Relaxed structures from a DFT study of Ti at the Σ11 (113)[1-10] symmetric tilt grain boundary in fcc Al

They can include metastable forms and reference structures, such as a clean host or a free molecule. Learned potentials proposed many of the starting structures, and made any amorphous part.

A bicrystal and its third vector (Al153Ti), relaxed in r2SCAN:
154
Lattice="9.8863 4.6841 0.0017 0 9.3683 0.0026 0.0012 0.0074 26.8663" pbc="T T T"
Al 9.184 7.048 0
Al 2.123 4.898 1.328
Al 4.954 4.899 1.33
Al 7.773 4.903 1.337
Al 0.712 9.586 1.335
Al 3.534 9.586 1.333
Al 6.36 9.587 1.337
Al 9.179 9.583 1.33
Al 0.713 2.765 2.465
Al 3.534 2.765 2.467
Al 4.949 7.449 2.462
Al 7.772 7.449 2.466
Al 2.123 7.453 2.455
Al 6.361 12.133 2.466
Al 9.184 12.133 2.462
Al 0.709 5.333 3.703
Al 3.537 5.333 3.705
Al 6.357 5.328 3.716
Al 9.185 5.333 3.719
Al 2.123 10.02 3.727
Al 4.948 10.017 3.719
Al 7.776 10.012 3.716
Al 2.123 3.204 4.899
Al 4.944 3.19 4.888
Al 0.712 7.886 4.879
Al 3.535 7.886 4.88
Al 6.364 7.879 4.889
Al 9.188 7.874 4.891
Al 7.769 12.563 4.889
Al 0.707 1.068 6.132
Al 4.932 5.744 6.122
Al 7.753 5.74 6.119
Al 2.123 5.766 6.097
Al 3.54 10.436 6.132
Al 6.38 10.424 6.119
Al 9.201 10.428 6.122
Al 0.728 3.622 7.333
Al 3.518 3.622 7.334
Al 6.344 3.608 7.307
Al 2.123 8.295 7.303
Al 4.959 8.299 7.303
Al 7.789 8.292 7.31
Al 9.174 12.983 7.303
Al 0.722 6.163 8.548
Al 3.525 6.163 8.55
Al 6.344 6.174 8.546
Al 9.165 6.161 8.529
Al 4.968 10.845 8.529
Al 7.789 10.858 8.546
Al 2.123 1.495 8.553
Ti 2.123 4.031 9.746
Al 4.924 4.046 9.718
Al 7.751 4.046 9.711
Al 0.697 8.723 9.714
Al 3.549 8.723 9.715
Al 6.381 8.731 9.714
Al 9.208 8.73 9.72
Al 2.123 6.599 10.949
Al 0.716 1.931 10.964
Al 3.531 1.931 10.961
Al 4.972 6.634 10.975
Al 7.785 6.621 10.958
Al 6.348 11.305 10.958
Al 9.161 11.318 10.975
Al 0.709 4.483 12.088
Al 3.536 4.484 12.09
Al 6.341 4.498 12.099
Al 9.168 4.487 12.097
Al 2.123 9.151 12.096
Al 4.964 9.171 12.1
Al 7.791 9.182 12.102
Al 0.706 7.019 13.42
Al 3.543 7.019 13.422
Al 6.384 7.031 13.435
Al 9.197 7.018 13.43
Al 4.938 11.702 13.43
Al 7.751 11.715 13.435
Al 2.124 2.298 13.463
Al 0.716 4.475 14.75
Al 3.537 4.475 14.752
Al 6.364 4.485 14.766
Al 9.186 4.484 14.762
Al 2.126 9.148 14.767
Al 4.953 9.169 14.764
Al 7.775 9.169 14.769
Al 0.711 1.93 15.904
Al 3.54 1.93 15.901
Al 2.126 6.612 15.89
Al 4.946 6.618 15.894
Al 7.773 6.618 15.904
Al 6.365 11.302 15.904
Al 9.192 11.303 15.894
Al 2.126 4.051 17.144
Al 4.951 4.052 17.147
Al 7.776 4.052 17.148
Al 0.714 8.734 17.141
Al 3.538 8.734 17.143
Al 9.188 8.736 17.15
Al 6.363 8.736 17.15
Al 2.126 1.502 18.322
Al 0.714 6.184 18.32
Al 3.538 6.184 18.321
Al 6.363 6.187 18.323
Al 9.187 6.184 18.328
Al 4.951 10.868 18.328
Al 7.775 10.871 18.323
Al 2.126 8.311 19.547
Al 0.713 3.629 19.556
Al 3.539 3.629 19.557
Al 6.362 3.633 19.55
Al 4.951 8.315 19.552
Al 7.776 8.317 19.553
Al 9.188 12.999 19.551
Al 0.713 1.075 20.742
Al 2.126 5.759 20.742
Al 4.952 5.76 20.743
Al 7.775 5.763 20.741
Al 3.539 10.443 20.742
Al 6.363 10.447 20.741
Al 9.186 10.444 20.743
Al 2.126 3.207 21.973
Al 4.951 3.207 21.968
Al 0.713 7.891 21.969
Al 3.539 7.891 21.97
Al 6.364 7.89 21.97
Al 9.187 7.891 21.971
Al 7.774 12.574 21.97
Al 0.714 5.34 23.144
Al 3.539 5.34 23.146
Al 6.364 5.343 23.147
Al 9.188 5.342 23.147
Al 2.126 10.025 23.15
Al 4.95 10.026 23.147
Al 7.775 10.028 23.147
Al 0.712 2.779 24.395
Al 3.54 2.779 24.397
Al 2.126 7.463 24.393
Al 4.952 7.464 24.396
Al 7.774 7.463 24.397
Al 6.364 12.147 24.397
Al 9.187 12.148 24.396
Al 2.126 4.918 25.527
Al 4.954 4.917 25.529
Al 7.776 4.917 25.535
Al 0.714 9.602 25.534
Al 3.538 9.602 25.532
Al 6.362 9.601 25.535
Al 9.184 9.601 25.529
Al 2.125 2.371 26.863
Al 4.95 2.372 26.863
Al 0.711 7.054 26.859
Al 3.539 7.054 26.86
Al 6.362 7.052 26.864
Al 7.774 11.737 26.864

A bicrystal and its third vector (Al65Ti), relaxed in r2SCAN:
66
Lattice="4.237 4.6841 -0.0009 -4.237 4.6841 -0.0007 -0.0006 -0.0045 26.9113" pbc="T T T"
Al 2.119 2.344 0
Al -3.528 4.883 1.335
Al -0.714 4.883 1.336
Al 2.116 4.881 1.337
Al -2.12 2.757 2.457
Al 0.706 2.752 2.473
Al -0.708 7.436 2.472
Al -2.12 5.321 3.737
Al 0.701 5.32 3.713
Al 3.532 5.32 3.713
Al -0.709 3.185 4.893
Al 2.117 3.184 4.918
Al 0.706 7.869 4.892
Al 2.117 5.737 6.094
Al 0.701 1.045 6.154
Al -0.703 5.729 6.154
Al -2.12 3.582 7.334
Al 0.719 3.596 7.348
Al -0.721 8.28 7.346
Al -0.726 1.453 8.537
Al 0.724 6.137 8.537
Al -2.119 6.159 8.588
Al -3.557 4.036 9.74
Al -0.683 4.035 9.74
Ti 2.117 4.029 9.768
Al 0.726 1.958 11.022
Al -0.727 6.642 11.022
Al 2.118 6.614 10.952
Al -2.119 4.494 12.125
Al 0.694 4.51 12.115
Al 3.54 4.51 12.114
Al -0.711 2.346 13.436
Al 0.713 7.03 13.436
Al -2.118 7.011 13.518
Al -2.116 4.484 14.801
Al 0.712 4.496 14.779
Al 3.529 4.496 14.778
Al 0.701 1.942 15.932
Al -0.698 6.626 15.932
Al 2.12 6.616 15.927
Al -3.531 4.052 17.172
Al -0.702 4.052 17.172
Al 2.12 4.051 17.185
Al -0.706 1.494 18.357
Al -2.117 6.177 18.352
Al 0.71 6.178 18.356
Al -2.117 3.619 19.576
Al 0.707 3.616 19.589
Al -0.703 8.3 19.587
Al 0.709 1.053 20.782
Al -0.706 5.737 20.782
Al 2.12 5.741 20.784
Al -0.707 3.18 22.009
Al 2.12 3.184 22.01
Al 0.71 7.864 22.008
Al -2.117 5.309 23.19
Al 0.707 5.31 23.189
Al 3.534 5.31 23.189
Al -2.117 2.744 24.442
Al 0.708 2.743 24.44
Al -0.705 7.427 24.438
Al -3.529 4.873 25.575
Al -0.704 4.873 25.575
Al 2.121 4.877 25.575
Al -0.707 2.346 26.905
Al 0.707 7.03 26.904

A bicrystal and its third vector (Al21Ti), relaxed in r2SCAN:
22
Lattice="2.8246 0 0.0001 1.4123 4.6841 -0.0046 0.0006 -0.0269 26.8173" pbc="T T T"
Al 2.118 2.365 0.012
Al 0.706 0.228 1.349
Al 3.53 2.788 2.479
Al 2.118 0.657 3.736
Al 2.118 3.201 4.913
Al 0.705 1.039 6.152
Al 3.53 3.557 7.373
Al 2.118 1.433 8.581
Ti 2.118 4.014 9.738
Al 0.706 1.923 10.889
Al 3.53 4.494 12.043
Al 2.117 2.295 13.392
Al 3.53 4.432 14.694
Al 0.706 1.876 15.85
Al 2.119 3.994 17.089
Al 2.119 1.435 18.27
Al 3.531 3.561 19.503
Al 0.706 1.007 20.695
Al 2.119 3.136 21.925
Al 2.119 0.59 23.107
Al 3.531 2.718 24.36
Al 0.707 0.171 25.492
